Relaxed structures from a DFT study of the bcc W(110) / 3 atomic planes of N-terminated rock-salt TiN(111) / fcc Cu(111) junction

They can include metastable forms and reference structures, such as a clean host or a free molecule. Learned potentials proposed many of the starting structures, and made any amorphous part.

The stack (Cu57N18Ti9W49), relaxed in r2SCAN under constraints:
133
Lattice="5.156 0 0 -2.4586 13.3254 0 0 0 36" pbc="T T F"
W 3.744 0.666 6.5
W 0.92 1.999 6.5
W 3.252 3.331 6.5
W 0.429 4.664 6.5
W 2.761 5.996 6.5
W -0.063 7.329 6.5
W 2.269 8.662 6.5
W -0.555 9.994 6.5
W 1.777 11.327 6.5
W -1.047 12.659 6.5
W 0 0 8.771
W 2.332 1.333 8.771
W -0.492 2.665 8.771
W 1.84 3.998 8.771
W -0.983 5.33 8.771
W 1.349 6.663 8.771
W -1.475 7.995 8.771
W 0.857 9.328 8.771
W -1.967 10.66 8.771
W 0.365 11.993 8.771
W 3.72 0.684 11.038
W 0.433 4.66 11.049
W 2.773 5.99 11.042
W -0.05 7.324 11.042
W 2.278 8.658 11.037
W -0.549 9.993 11.025
W 1.775 11.335 11.027
W -1.064 12.678 11.031
W 0.9 2.008 11.051
W 3.243 3.333 11.055
W 5.079 0 13.29
W 2.265 1.338 13.324
W 4.632 2.679 13.341
W 1.853 4.018 13.337
W -0.936 5.344 13.317
W 1.415 6.665 13.295
W -1.401 7.99 13.293
W 0.915 9.326 13.302
W -1.962 10.661 13.276
W 0.318 11.997 13.252
W 3.452 0.546 15.573
W 0.804 2.019 15.591
W 3.285 3.475 15.613
W 0.625 4.936 15.624
W 3.164 6.401 15.637
W -1.638 12.383 15.612
W 0.601 7.878 15.657
W 3.254 9.366 15.663
W 0.782 10.882 15.651
N 1.672 0.505 16.854
N 4.214 2 16.881
N 1.572 3.463 16.909
N 4.103 4.936 16.924
N 1.488 6.399 16.935
N -1.077 7.841 16.94
N 1.572 9.317 16.922
N -0.933 10.816 16.904
N 1.74 12.317 16.856
Ti 4.962 0.486 18.238
Ti 2.397 1.971 18.292
Ti -0.171 3.453 18.315
Ti 2.418 4.935 18.261
Ti -0.146 6.411 18.333
Ti 2.453 7.891 18.341
Ti -0.1 9.368 18.255
Ti 2.499 10.847 18.278
Ti -0.076 12.324 18.286
N 3.296 0.483 19.184
N 0.699 1.943 19.191
N 3.271 3.449 19.201
N 0.713 4.916 19.22
N 3.268 6.381 19.231
N 0.704 7.9 19.226
N 3.335 9.371 19.212
N 0.775 10.844 19.189
N -1.78 12.348 19.18
Cu 2.672 0.49 21.002
Cu 0.981 2.485 21.008
Cu 3.565 2.947 21.022
Cu 0.109 4.928 21.033
Cu 3.585 6.934 21.031
Cu 1.019 7.393 21.037
Cu 2.726 9.383 21.025
Cu 1.053 11.373 21.008
Cu -1.511 11.851 21.009
Cu 1.119 1.166 22.998
Cu 3.7 1.302 23.006
Cu -0.181 3.446 23.001
Cu 2.316 3.461 23.002
Cu 3.736 5.607 23.014
Cu 1.163 5.747 23.017
Cu -0.227 7.906 23.013
Cu 2.432 7.899 23.009
Cu 1.194 10.054 23.005
Cu -1.375 10.193 23.009
Cu -0.102 12.339 22.993
Cu 2.396 12.345 22.996
Cu -0.199 1.964 25.046
Cu 1.086 4.204 25.046
Cu 3.66 4.172 25.045
Cu 1.12 8.619 25.047
Cu -1.454 8.651 25.048
Cu -0.12 10.853 25.046
Cu -1.417 13.058 25.04
Cu 1.165 13.088 25.042
Cu 2.359 1.968 25.059
Cu -0.178 6.412 25.065
Cu 2.419 6.409 25.051
Cu 2.439 10.855 25.06
Cu 2.326 0.478 27.08
Cu 4.904 0.478 27.08
Cu 1.057 2.699 27.08
Cu 3.635 2.699 27.08
Cu -0.212 4.92 27.08
Cu 2.366 4.92 27.08
Cu 1.097 7.141 27.08
Cu 3.675 7.141 27.08
Cu -0.172 9.362 27.08
Cu 2.406 9.362 27.08
Cu -1.442 11.582 27.08
Cu 1.136 11.582 27.08
Cu 1.034 1.213 29.119
Cu 3.612 1.213 29.119
Cu -0.235 3.434 29.119
Cu 2.343 3.434 29.119
Cu 1.074 5.654 29.119
Cu 3.652 5.654 29.119
Cu -0.195 7.875 29.119
Cu 2.383 7.875 29.119
Cu -1.465 10.096 29.119
Cu 1.113 10.096 29.119
Cu -0.156 12.317 29.119
Cu 2.422 12.317 29.119

One of the parted halves (W50), relaxed in r2SCAN with the first 20 atoms held:
50
Lattice="5.156 0 0 -2.4586 13.3254 0 0 0 36" pbc="T T F"
W 3.744 0.666 6.5
W 0.92 1.999 6.5
W 3.252 3.331 6.5
W 0.429 4.664 6.5
W 2.761 5.996 6.5
W -0.063 7.329 6.5
W 2.269 8.662 6.5
W -0.555 9.994 6.5
W 1.777 11.327 6.5
W -1.047 12.659 6.5
W 0 0 8.771
W 2.332 1.333 8.771
W -0.492 2.665 8.771
W 1.84 3.998 8.771
W -0.983 5.33 8.771
W 1.349 6.663 8.771
W -1.475 7.995 8.771
W 0.857 9.328 8.771
W -1.967 10.66 8.771
W 0.365 11.993 8.771
W 3.744 0.666 11.04
W 0.92 1.999 11.04
W 3.252 3.331 11.04
W 0.428 4.664 11.04
W 2.761 5.996 11.04
W -0.063 7.329 11.04
W 2.269 8.661 11.04
W -0.555 9.994 11.04
W 1.777 11.327 11.04
W -1.047 12.659 11.04
W 0 0 13.311
W 2.332 1.332 13.311
W -0.492 2.665 13.311
W 1.84 3.997 13.311
W -0.983 5.33 13.311
W 1.349 6.662 13.311
W -1.475 7.995 13.311
W 0.857 9.327 13.311
W -1.967 10.66 13.311
W 0.365 11.993 13.311
W 3.744 0.665 15.512
W 0.92 1.999 15.512
W 3.253 3.331 15.512
W 0.428 4.665 15.512
W 2.761 5.996 15.512
W -0.063 7.329 15.512
W 2.269 8.661 15.512
W -0.555 9.994 15.512
W 1.777 11.326 15.512
W -1.047 12.659 15.512

One of the parted halves (Cu60N18Ti9), relaxed in r2SCAN with the first 24 atoms held:
87
Lattice="5.156 0 0 -2.4586 13.3254 0 0 0 36" pbc="T T F"
Cu 0.902 1.065 27.107
Cu 3.48 1.065 27.107
Cu -0.367 3.286 27.107
Cu 2.211 3.286 27.107
Cu 0.942 5.507 27.107
Cu 3.52 5.507 27.107
Cu -0.327 7.728 27.107
Cu 2.251 7.728 27.107
Cu -1.596 9.949 27.107
Cu 0.982 9.949 27.107
Cu -0.287 12.17 27.107
Cu 2.291 12.17 27.107
Cu 2.195 0.33 29.146
Cu 4.773 0.33 29.146
Cu 0.925 2.551 29.146
Cu 3.503 2.551 29.146
Cu -0.344 4.772 29.146
Cu 2.234 4.772 29.146
Cu 0.965 6.993 29.146
Cu 3.543 6.993 29.146
Cu -0.304 9.214 29.146
Cu 2.274 9.214 29.146
Cu -1.573 11.435 29.146
Cu 1.005 11.435 29.146
N 3.002 0.315 17.295
N 0.44 1.774 17.289
N 3.012 3.264 17.295
N 0.465 4.757 17.295
N 3.056 6.216 17.291
N 0.474 7.705 17.294
N 3.083 9.197 17.294
N 0.519 10.658 17.288
N -2.064 12.148 17.293
Ti 1.3 0.26 18.098
Ti 3.899 1.814 18.1
Ti 1.265 3.261 18.1
Ti 3.918 4.703 18.098
Ti 1.36 6.256 18.102
Ti -1.274 7.703 18.1
Ti 1.38 9.144 18.095
Ti -1.177 10.698 18.098
Ti 1.344 12.144 18.099
N -0.409 3.258 19.353
N 2.209 7.702 19.353
N -0.33 12.14 19.352
N 4.719 0.301 19.627
N 2.181 4.744 19.628
N -0.357 9.185 19.626
N 2.152 1.781 19.651
N -0.386 6.223 19.651
N 2.232 10.665 19.65
Cu 0.869 1.014 20.863
Cu 3.45 1.058 20.869
Cu 2.146 3.266 20.869
Cu 0.912 5.5 20.869
Cu 3.487 5.456 20.863
Cu -0.393 7.708 20.869
Cu -1.626 9.942 20.868
Cu 0.949 9.898 20.862
Cu 2.225 12.15 20.869
Cu -0.408 3.255 21.165
Cu 2.209 7.697 21.165
Cu -0.329 12.139 21.165
Cu 4.729 0.305 22.963
Cu 2.191 4.747 22.963
Cu -0.347 9.189 22.963
Cu 2.16 0.325 23.052
Cu 0.898 2.506 23.054
Cu 3.433 2.519 23.055
Cu -0.378 4.767 23.052
Cu 3.516 6.948 23.054
Cu 0.894 6.961 23.055
Cu 2.24 9.209 23.052
Cu -1.644 11.403 23.055
Cu 0.978 11.389 23.053
Cu 2.18 1.793 25.093
Cu 4.754 1.785 25.065
Cu 0.922 4.018 25.063
Cu 3.481 4.022 25.064
Cu -0.359 6.235 25.093
Cu 2.216 6.227 25.065
Cu 0.943 8.464 25.064
Cu 3.54 8.46 25.063
Cu -0.322 10.669 25.064
Cu 2.259 10.677 25.092
Cu -1.596 12.906 25.064
Cu 1.002 12.902 25.063

One of the parted halves (N18Ti9W49), relaxed in r2SCAN with the first 20 atoms held:
76
Lattice="5.156 0 0 -2.4586 13.3254 0 0 0 36" pbc="T T F"
W 3.744 0.666 6.5
W 0.92 1.999 6.5
W 3.252 3.331 6.5
W 0.429 4.664 6.5
W 2.761 5.996 6.5
W -0.063 7.329 6.5
W 2.269 8.662 6.5
W -0.555 9.994 6.5
W 1.777 11.327 6.5
W -1.047 12.659 6.5
W 0 0 8.771
W 2.332 1.333 8.771
W -0.492 2.665 8.771
W 1.84 3.998 8.771
W -0.983 5.33 8.771
W 1.349 6.663 8.771
W -1.475 7.995 8.771
W 0.857 9.328 8.771
W -1.967 10.66 8.771
W 0.365 11.993 8.771
W 0.945 1.988 11.042
W 3.271 3.327 11.038
W 0.434 4.66 11.015
W 2.758 5.999 11.016
W -0.08 7.344 11.03
W 2.244 8.683 11.038
W 3.763 0.659 11.054
W -0.579 10.009 11.056
W 1.764 11.335 11.066
W -1.043 12.658 11.067
W 1.313 6.659 13.245
W 0.065 0.025 13.344
W 2.429 1.358 13.314
W -0.398 2.68 13.281
W 1.904 4.004 13.281
W -0.967 5.328 13.297
W 3.601 7.983 13.274
W 0.776 9.323 13.316
W 3.145 10.665 13.354
W 0.377 12.013 13.366
W 4.023 0.928 15.628
W 1.405 2.353 15.629
W 3.984 3.85 15.64
W 1.56 5.425 15.646
W -0.801 6.924 15.613
W 1.873 8.428 15.564
W -0.744 9.903 15.585
W 1.733 11.353 15.619
W -0.949 12.804 15.631
N -0.145 5.291 16.828
N 2.582 6.826 16.786
N 0.095 8.362 16.803
N 2.345 0.938 16.907
N -0.261 2.399 16.894
N 2.333 3.836 16.867
N 2.657 9.865 16.851
N 0.016 11.348 16.889
N 2.52 12.809 16.909
Ti 0.68 0.951 18.445
Ti 3.271 2.429 18.437
Ti 0.723 3.911 18.416
Ti 3.345 5.398 18.393
Ti 0.798 6.894 18.398
Ti 3.388 8.379 18.388
Ti 0.815 9.855 18.407
Ti -1.769 11.329 18.434
Ti 0.802 12.802 18.447
N -0.915 6.879 19.14
N 4.118 0.952 19.225
N 1.544 2.433 19.211
N 4.148 3.916 19.186
N 1.62 5.399 19.152
N 1.694 8.357 19.16
N -0.882 9.828 19.181
N 1.683 11.31 19.207
N -0.911 12.795 19.223

One of the parted halves (Cu60), relaxed in r2SCAN with the first 24 atoms held:
60
Lattice="5.156 0 0 -2.4586 13.3254 0 0 0 36" pbc="T T F"
Cu 0.902 1.065 27.107
Cu 3.48 1.065 27.107
Cu -0.367 3.286 27.107
Cu 2.211 3.286 27.107
Cu 0.942 5.507 27.107
Cu 3.52 5.507 27.107
Cu -0.327 7.728 27.107
Cu 2.251 7.728 27.107
Cu -1.596 9.949 27.107
Cu 0.982 9.949 27.107
Cu -0.287 12.17 27.107
Cu 2.291 12.17 27.107
Cu 2.195 0.33 29.146
Cu 4.773 0.33 29.146
Cu 0.925 2.551 29.146
Cu 3.503 2.551 29.146
Cu -0.344 4.772 29.146
Cu 2.234 4.772 29.146
Cu 0.965 6.993 29.146
Cu 3.543 6.993 29.146
Cu -0.304 9.214 29.146
Cu 2.274 9.214 29.146
Cu -1.573 11.435 29.146
Cu 1.005 11.435 29.146
Cu 0.874 1.049 21.019
Cu 3.452 1.049 21.019
Cu -0.395 3.27 21.019
Cu 2.183 3.27 21.019
Cu 0.914 5.491 21.019
Cu 3.492 5.491 21.019
Cu -0.355 7.712 21.019
Cu 2.223 7.711 21.019
Cu -1.624 9.933 21.019
Cu 0.954 9.933 21.019
Cu -0.315 12.153 21.019
Cu 2.263 12.153 21.019
Cu 2.161 0.311 23.035
Cu 4.739 0.311 23.035
Cu 0.892 2.532 23.035
Cu 3.47 2.532 23.035
Cu -0.377 4.753 23.035
Cu 2.201 4.753 23.035
Cu 0.932 6.974 23.035
Cu 3.51 6.974 23.035
Cu -0.337 9.195 23.035
Cu 2.241 9.195 23.035
Cu -1.607 11.416 23.035
Cu 0.972 11.416 23.035
Cu 2.186 1.799 25.072
Cu 4.764 1.799 25.071
Cu 0.917 4.02 25.071
Cu 3.495 4.02 25.072
Cu -0.352 6.24 25.072
Cu 2.226 6.241 25.072
Cu 0.957 8.462 25.072
Cu 3.535 8.462 25.072
Cu -0.312 10.682 25.072
Cu 2.266 10.682 25.072
Cu -1.581 12.903 25.072
Cu 0.997 12.903 25.072
